Relaxed structures from a DFT study of Mg on Si's site at the 90° Shockley partial in Si (Fd-3m)

They can include metastable forms and reference structures, such as a clean host or a free molecule. Learned potentials proposed many of the starting structures, and made any amorphous part.

The defect in the dipole's cell (MgSi575, charge -2), relaxed in r2SCAN:
576
Lattice="18.8602 -18.9094 0.0129 21.0645 18.9094 -0.0214 0 0 15.3992" pbc="T T T"
Si 21.821 -15.346 0.011
Si 21.736 -12.988 0.01
Si 17.272 -12.218 0.007
Si 23.921 -12.155 0.011
Si 10.546 -9.877 0.008
Si 17.256 -9.852 0.008
Si 23.905 -9.812 0.011
Si 19.484 -9.059 0.01
Si 19.525 -6.699 0.014
Si 26.144 -6.685 0.009
Si 8.264 -5.881 0.004
Si 15.074 -5.904 0.005
Si 21.753 -5.902 0.015
Si 28.356 -5.923 0.028
Si 28.427 -3.58 0.048
Si 15.178 -3.537 0.007
Si 21.868 -3.547 0.019
Si 17.453 -2.764 0.011
Si 3.682 -2.75 0.009
Si 24.1 -2.747 0.018
Si 17.747 -0.415 0.019
Si 24.337 -0.398 0.038
Si 1.079 0.397 0.009
Si 19.985 0.394 0.009
Si 26.584 0.391 0.001
Si 20.259 2.744 0.016
Si 26.96 2.736 0.028
Si 7.338 2.795 -0.001
Si 13.743 2.891 0.02
Si 22.505 3.546 0.021
Si 15.955 3.595 0.012
Si 16.018 5.93 0.011
Si 22.615 5.905 0.011
Si 29.323 5.882 0.049
Si 31.586 6.629 -0.009
Si 18.228 6.702 0.006
Si 24.856 6.69 0.016
Si 18.252 9.048 0.002
Si 11.646 9.067 -0.009
Si 24.89 9.055 0.004
Si 13.861 9.803 0.029
Si 20.458 9.848 -0.004
Si 27.125 9.841 0.01
Si 20.426 12.204 -0.013
Si 27.104 12.214 -0.005
Si 16.036 12.91 -0.007
Si 22.633 12.999 -0.013
Si 30.642 -2.865 0.104
Si 3.347 -0.392 0.067
Si 7.632 0.431 0.066
Si 29.252 3.502 0.072
Si 13.842 12.128 0.055
Si 13.351 0.609 0.267
Si 31.025 -0.596 0.595
Si 11.137 0.617 1.258
Si 33.271 -0.579 1.598
Si 11.728 -3.428 1.804
Si 10.576 2.868 1.761
Si 16.303 -16.156 1.916
Si 18.507 -15.352 1.929
Si 18.413 -12.995 1.929
Si 25.024 -12.953 1.922
Si 13.882 -12.271 1.926
Si 20.622 -12.201 1.932
Si 13.889 -9.876 1.923
Si 20.597 -9.844 1.933
Si 27.191 -9.81 1.91
Si 16.13 -9.072 1.935
Si 29.41 -9.088 1.929
Si 9.429 -9.044 1.936
Si 22.806 -9.04 1.937
Si 29.411 -6.768 1.939
Si 16.172 -6.695 1.941
Si 22.842 -6.69 1.94
Si 9.44 -6.639 1.924
Si 18.42 -5.913 1.941
Si 25.057 -5.904 1.935
Si 11.692 -5.829 1.865
Si 25.152 -3.553 1.944
Si 4.838 -3.524 1.937
Si 18.53 -3.55 1.949
Si 33.735 -2.87 1.886
Si 20.78 -2.753 1.944
Si 14.066 -2.707 1.911
Si 23.248 0.407 1.948
Si 37.702 0.396 1.871
Si 16.969 2.742 1.94
Si 4.072 2.765 1.926
Si 32.702 3.36 1.907
Si 19.192 3.539 1.943
Si 6.224 3.613 1.902
Si 12.711 3.728 1.925
Si 32.704 5.78 1.907
Si 19.299 5.893 1.932
Si 25.967 5.896 1.947
Si 12.735 6.036 1.933
Si 14.955 6.722 1.939
Si 21.52 6.698 1.934
Si 8.342 6.776 1.863
Si 14.963 9.046 1.946
Si 21.557 9.058 1.925
Si 28.253 9.057 1.946
Si 17.162 9.83 1.931
Si 23.78 9.855 1.925
Si 17.131 12.169 1.924
Si 23.758 12.219 1.916
Si 19.316 12.987 1.912
Si 25.981 13.022 1.918
Si 19.22 15.339 1.896
Si 21.403 16.146 1.902
Si 21.077 18.504 1.903
Si 31.607 -6.01 2.006
Si 27.366 -2.776 1.965
Si 7.064 -2.701 1.95
Si 14.534 -0.378 2.013
Si 21.007 -0.395 1.958
Si 27.558 -0.413 1.951
Si 4.479 0.419 1.989
Si 16.754 0.389 1.969
Si 30.345 2.628 2.006
Si 23.589 2.753 1.953
Si 25.871 3.526 1.962
Si 28.224 6.671 1.979
Si 31.575 -3.684 2.06
Si 6.793 -0.335 2.1
Si 29.773 0.311 2.329
Si 11.24 -0.343 3.465
Si 34.262 0.328 3.615
Si 36.573 -0.416 3.745
Si 9.467 3.689 3.695
Si 15.057 -13.02 3.846
Si 26.092 -9.062 3.844
Si 12.776 -9.039 3.841
Si 12.797 -6.638 3.822
Si 34.813 -3.597 3.837
Si 8.319 -3.385 3.849
Si 10.668 -2.649 3.752
Si 1.1 0.406 3.825
Si 33.974 2.692 3.803
Si 13.684 2.779 3.832
Si 36.197 3.522 3.816
Si 9.45 6.014 3.766
Si 31.601 6.627 3.843
Si 18.247 9.022 3.848
Si 20.45 9.837 3.848
Si 20.422 12.194 3.836
Si 27.145 12.277 3.842
Si 16.024 12.963 3.84
Si 22.626 12.991 3.838
Si 22.528 15.348 3.826
Si 18.111 16.146 3.813
Si 19.639 -16.146 3.854
Si 21.825 -15.341 3.862
Si 21.731 -12.99 3.858
Si 17.281 -12.22 3.854
Si 23.923 -12.19 3.857
Si 10.546 -9.877 3.856
Si 17.263 -9.854 3.856
Si 23.893 -9.846 3.859
Si 19.488 -9.063 3.859
Si 19.529 -6.703 3.862
Si 26.1 -6.734 3.86
Si 28.315 -6.028 3.861
Si 15.06 -5.877 3.865
Si 21.753 -5.904 3.865
Si 8.328 -5.799 3.858
Si 28.331 -3.719 3.876
Si 15.136 -3.501 3.874
Si 21.861 -3.548 3.868
Si 3.662 -2.758 3.853
Si 17.43 -2.752 3.878
Si 24.088 -2.755 3.869
Si 3.335 -0.399 3.858
Si 17.711 -0.402 3.944
Si 24.286 -0.398 3.874
Si 13.437 0.421 3.907
Si 19.97 0.394 3.911
Si 26.504 0.372 3.858
Si 20.26 2.745 3.873
Si 26.972 2.706 3.898
Si 7.293 2.898 3.854
Si 15.905 3.533 3.861
Si 22.503 3.55 3.874
Si 29.345 5.826 3.907
Si 16 5.88 3.857
Si 22.619 5.913 3.861
Si 18.212 6.673 3.857
Si 24.86 6.706 3.862
Si 11.644 6.776 3.854
Si 11.642 9.096 3.861
Si 24.906 9.079 3.851
Si 13.864 9.81 3.87
Si 27.141 9.894 3.853
Si 13.85 12.134 3.892
Si 30.471 -2.868 4.003
Si 29.315 3.421 3.963
Si 7.708 0.608 4.116
Si 29.89 -0.62 4.526
Si 9.91 0.61 5.122
Si 27.704 -0.602 5.599
Si 10.443 2.855 5.628
Si 11.719 -3.437 5.739
Si 33.447 -0.425 5.654
Si 37.698 0.392 5.671
Si 8.356 6.755 5.717
Si 17.131 12.153 5.747
Si 19.225 15.345 5.739
Si 21.411 16.15 5.748
Si 21.105 18.513 5.723
Si 16.291 -16.16 5.767
Si 18.499 -15.36 5.78
Si 18.409 -13.001 5.783
Si 25.022 -12.938 5.797
Si 13.936 -12.213 5.773
Si 20.618 -12.208 5.786
Si 20.59 -9.852 5.788
Si 13.916 -9.837 5.765
Si 27.198 -9.82 5.765
Si 16.152 -9.053 5.78
Si 22.798 -9.056 5.785
Si 29.404 -9.057 5.796
Si 9.431 -9.045 5.782
Si 16.188 -6.686 5.78
Si 22.827 -6.709 5.792
Si 29.405 -6.734 5.807
Si 9.439 -6.645 5.78
Si 31.616 -6.005 5.824
Si 18.434 -5.909 5.788
Si 25.037 -5.935 5.789
Si 11.688 -5.834 5.761
Si 18.546 -3.551 5.792
Si 25.104 -3.599 5.802
Si 4.824 -3.539 5.772
Si 27.314 -2.89 5.795
Si 20.797 -2.752 5.799
Si 33.715 -2.794 5.752
Si 7.036 -2.704 5.765
Si 14.028 -2.7 5.824
Si 21.066 -0.402 5.818
Si 4.324 0.413 5.808
Si 23.302 0.406 5.82
Si 16.952 2.738 5.796
Si 4.076 2.777 5.776
Si 23.595 2.757 5.798
Si 19.183 3.53 5.793
Si 25.867 3.536 5.801
Si 32.852 3.499 5.766
Si 6.232 3.635 5.798
Si 12.656 3.584 5.758
Si 12.701 5.93 5.766
Si 19.295 5.887 5.783
Si 25.966 5.905 5.786
Si 32.779 5.874 5.763
Si 14.923 6.671 5.775
Si 21.517 6.691 5.785
Si 28.217 6.696 5.789
Si 14.951 9.003 5.776
Si 21.556 9.052 5.774
Si 28.251 9.074 5.772
Si 17.151 9.809 5.764
Si 23.778 9.847 5.774
Si 23.754 12.21 5.762
Si 19.314 12.987 5.755
Si 25.973 13.01 5.765
Si 31.588 -3.68 5.87
Si 6.532 -0.37 5.874
Si 16.591 0.397 5.87
Si 30.626 2.679 5.866
Si 14.269 -0.339 5.958
Si 31.269 0.365 6.097
Si 9.816 -0.372 7.308
Si 34.832 -3.648 7.642
Si 10.415 -2.68 7.595
Si 36.734 -0.414 7.63
Si 26.794 0.341 7.627
Si 34.523 0.361 7.572
Si 9.462 3.68 7.589
Si 9.439 6.003 7.644
Si 19.633 -16.148 7.708
Si 21.822 -15.346 7.713
Si 15.066 -13.004 7.705
Si 21.736 -12.988 7.712
Si 17.288 -12.207 7.711
Si 23.921 -12.155 7.714
Si 10.552 -9.864 7.71
Si 17.265 -9.84 7.711
Si 23.904 -9.813 7.714
Si 12.788 -9.054 7.693
Si 19.492 -9.052 7.714
Si 26.111 -9.027 7.693
Si 12.822 -6.669 7.674
Si 19.533 -6.691 7.719
Si 26.142 -6.686 7.713
Si 8.264 -5.881 7.705
Si 15.079 -5.899 7.708
Si 21.762 -5.895 7.721
Si 28.355 -5.92 7.734
Si 28.413 -3.575 7.749
Si 8.191 -3.507 7.694
Si 15.182 -3.533 7.711
Si 21.878 -3.535 7.729
Si 17.459 -2.761 7.719
Si 3.685 -2.748 7.709
Si 24.115 -2.74 7.731
Si 17.759 -0.413 7.735
Si 24.474 -0.395 7.683
Si 1.092 0.401 7.707
Si 20.005 0.39 7.735
Si 20.262 2.742 7.72
Si 27.025 2.711 7.683
Si 34.006 2.697 7.699
Si 7.336 2.795 7.699
Si 13.74 2.891 7.721
Si 22.507 3.543 7.723
Si 29.322 3.494 7.701
Si 36.216 3.539 7.689
Si 15.951 3.597 7.714
Si 16.016 5.931 7.71
Si 22.616 5.903 7.712
Si 29.348 5.871 7.688
Si 31.608 6.645 7.688
Si 11.643 6.747 7.687
Si 18.226 6.702 7.703
Si 24.857 6.689 7.712
Si 18.253 9.046 7.693
Si 11.643 9.071 7.697
Si 24.891 9.055 7.701
Si 13.868 9.78 7.696
Si 20.457 9.85 7.695
Si 27.125 9.845 7.704
Si 13.859 12.096 7.703
Si 20.428 12.205 7.683
Si 27.104 12.217 7.693
Si 16.037 12.925 7.662
Si 22.634 13.002 7.686
Si 22.543 15.36 7.676
Si 18.121 16.129 7.66
Si 30.635 -2.863 7.84
Si 3.356 -0.39 7.766
Si 7.63 0.431 7.766
Si 13.347 0.609 7.97
Si 31.155 -0.593 8.256
Si 11.133 0.617 8.958
Si 33.345 -0.649 9.313
Si 11.727 -3.427 9.506
Si 10.575 2.868 9.461
Si 16.307 -16.158 9.63
Si 18.509 -15.35 9.635
Si 18.416 -12.993 9.635
Si 25.023 -12.953 9.625
Si 13.89 -12.261 9.63
Si 20.625 -12.196 9.636
Si 13.895 -9.868 9.626
Si 20.605 -9.838 9.636
Si 27.189 -9.811 9.615
Si 16.135 -9.066 9.639
Si 29.402 -9.077 9.636
Si 9.432 -9.043 9.638
Si 22.814 -9.03 9.641
Si 16.178 -6.689 9.645
Si 22.859 -6.677 9.644
Si 9.44 -6.639 9.626
Si 18.428 -5.908 9.646
Si 25.077 -5.883 9.643
Si 11.692 -5.827 9.568
Si 4.836 -3.527 9.639
Si 33.77 -2.94 9.581
Si 14.065 -2.706 9.613
Si 23.388 0.39 9.637
Si 37.728 0.397 9.576
Si 16.967 2.748 9.643
Si 23.622 2.745 9.635
Si 4.072 2.765 9.628
Si 32.715 3.379 9.614
Si 19.193 3.542 9.643
Si 25.903 3.505 9.625
Si 6.223 3.613 9.604
Si 12.709 3.73 9.625
Si 32.717 5.793 9.612
Si 19.297 5.897 9.632
Si 25.982 5.881 9.624
Si 12.733 6.037 9.633
Si 14.952 6.729 9.635
Si 21.52 6.699 9.633
Si 28.239 6.655 9.639
Si 8.34 6.776 9.566
Si 28.26 9.046 9.625
Si 14.96 9.053 9.638
Si 21.556 9.059 9.624
Si 17.162 9.828 9.615
Si 23.78 9.853 9.623
Si 17.133 12.164 9.599
Si 23.757 12.218 9.616
Si 19.317 12.983 9.607
Si 25.98 13.018 9.619
Si 19.225 15.334 9.59
Si 21.406 16.145 9.598
Si 21.095 18.504 9.599
Si 29.408 -6.755 9.653
Si 31.638 -6.106 9.652
Si 31.634 -3.819 9.709
Si 18.543 -3.544 9.655
Si 25.195 -3.527 9.654
Si 7.062 -2.702 9.651
Si 20.8 -2.749 9.656
Si 27.419 -2.743 9.686
Si 14.532 -0.377 9.715
Si 21.097 -0.399 9.656
Si 27.716 -0.388 9.66
Si 4.478 0.419 9.693
Si 16.75 0.394 9.672
Si 30.356 2.711 9.656
Si 6.793 -0.336 9.802
Si 29.909 0.424 9.891
Si 11.235 -0.342 11.165
Si 36.579 -0.433 11.433
Si 34.269 0.271 11.369
Si 9.466 3.688 11.396
Si 12.774 -9.041 11.543
Si 26.105 -9.036 11.547
Si 12.798 -6.64 11.523
Si 34.849 -3.667 11.525
Si 8.316 -3.388 11.549
Si 10.665 -2.65 11.453
Si 1.097 0.405 11.533
Si 33.935 2.636 11.525
Si 13.684 2.781 11.53
Si 36.163 3.496 11.524
Si 9.449 6.012 11.466
Si 31.594 6.623 11.545
Si 24.872 6.694 11.549
Si 18.241 9.031 11.545
Si 24.908 9.068 11.543
Si 20.447 9.837 11.548
Si 27.147 9.872 11.547
Si 20.417 12.193 11.538
Si 27.147 12.261 11.539
Si 16.039 12.914 11.53
Si 22.622 12.989 11.538
Si 22.522 15.346 11.528
Si 18.121 16.132 11.509
Si 19.64 -16.145 11.559
Si 21.827 -15.337 11.564
Si 15.041 -13.041 11.551
Si 21.736 -12.984 11.56
Si 17.269 -12.229 11.558
Si 23.928 -12.179 11.559
Si 10.547 -9.88 11.559
Si 17.26 -9.861 11.558
Si 23.906 -9.832 11.561
Si 19.489 -9.062 11.561
Si 19.539 -6.701 11.564
Si 26.137 -6.7 11.565
Si 15.059 -5.877 11.565
Si 21.767 -5.894 11.569
Si 28.341 -5.939 11.577
Si 8.326 -5.802 11.559
Si 28.454 -3.61 11.593
Si 15.137 -3.499 11.574
Si 21.894 -3.538 11.575
Si 30.65 -2.924 11.597
Si 3.657 -2.761 11.555
Si 17.432 -2.749 11.575
Si 24.132 -2.735 11.581
Si 3.332 -0.401 11.562
Si 17.729 -0.399 11.631
Si 24.433 -0.389 11.599
Si 13.432 0.423 11.605
Si 19.999 0.394 11.588
Si 26.705 0.393 11.623
Si 20.273 2.746 11.564
Si 26.979 2.741 11.584
Si 7.293 2.896 11.555
Si 15.902 3.546 11.562
Si 22.522 3.542 11.559
Si 29.276 3.475 11.622
Si 15.995 5.897 11.56
Si 22.627 5.907 11.553
Si 29.335 5.853 11.59
Si 18.21 6.682 11.555
Si 11.642 6.776 11.554
Si 11.641 9.096 11.56
Si 13.866 9.804 11.573
Si 13.851 12.121 11.594
Si 7.707 0.607 11.818
Mg 31.235 -0.463 11.885
Si 9.909 0.61 12.824
Si 10.444 2.854 13.328
Si 11.717 -3.439 13.438
Si 33.79 -2.888 13.449
Si 33.413 -0.592 13.376
Si 37.671 0.378 13.378
Si 8.356 6.756 13.416
Si 19.216 15.341 13.448
Si 21.087 18.509 13.426
Si 16.279 -16.17 13.467
Si 18.49 -15.363 13.479
Si 18.408 -13.001 13.483
Si 25.023 -12.938 13.495
Si 13.883 -12.27 13.474
Si 20.619 -12.201 13.485
Si 13.891 -9.876 13.465
Si 20.601 -9.841 13.487
Si 27.2 -9.82 13.463
Si 9.427 -9.05 13.483
Si 16.132 -9.075 13.479
Si 29.403 -9.052 13.493
Si 22.812 -9.033 13.484
Si 16.179 -6.701 13.478
Si 22.86 -6.677 13.492
Si 29.413 -6.73 13.502
Si 9.437 -6.649 13.48
Si 31.628 -6.025 13.547
Si 18.427 -5.917 13.484
Si 25.078 -5.875 13.488
Si 11.685 -5.836 13.46
Si 31.635 -3.718 13.538
Si 18.545 -3.556 13.486
Si 4.822 -3.545 13.471
Si 25.208 -3.519 13.504
Si 20.797 -2.753 13.491
Si 7.032 -2.706 13.465
Si 14.025 -2.7 13.521
Si 27.44 -2.734 13.512
Si 21.076 -0.401 13.499
Si 4.321 0.412 13.511
Si 23.314 0.404 13.496
Si 16.955 2.742 13.489
Si 4.076 2.776 13.476
Si 23.597 2.757 13.496
Si 32.709 3.364 13.47
Si 19.189 3.534 13.485
Si 25.862 3.544 13.5
Si 6.233 3.635 13.498
Si 12.658 3.584 13.457
Si 32.713 5.78 13.465
Si 12.703 5.929 13.464
Si 19.297 5.893 13.48
Si 25.963 5.907 13.488
Si 14.919 6.686 13.485
Si 21.522 6.689 13.479
Si 28.219 6.682 13.505
Si 14.943 9.023 13.496
Si 21.556 9.049 13.471
Si 28.25 9.061 13.48
Si 17.15 9.806 13.472
Si 23.78 9.84 13.47
Si 17.127 12.146 13.461
Si 23.752 12.204 13.461
Si 19.309 12.984 13.46
Si 25.973 13.001 13.463
Si 21.402 16.147 13.453
Si 6.53 -0.371 13.576
Si 27.807 -0.379 13.58
Si 16.593 0.4 13.553
Si 30.37 2.649 13.587
Si 14.269 -0.338 13.65
Si 30.077 0.347 14.006
Si 9.818 -0.372 15.009
Si 34.442 0.338 15.226
Si 10.416 -2.681 15.294
Si 36.675 -0.418 15.333
Si 9.463 3.68 15.288
Si 9.441 6.003 15.342
Si 19.632 -16.15 15.404
Si 15.048 -13.025 15.399
Si 12.78 -9.064 15.391
Si 26.111 -9.026 15.388
Si 12.819 -6.677 15.37
Si 34.831 -3.673 15.382
Si 8.192 -3.508 15.393
Si 33.961 2.668 15.372
Si 36.18 3.518 15.378
Si 11.646 6.744 15.384
Si 22.54 15.358 15.378
Si 18.108 16.13 15.374
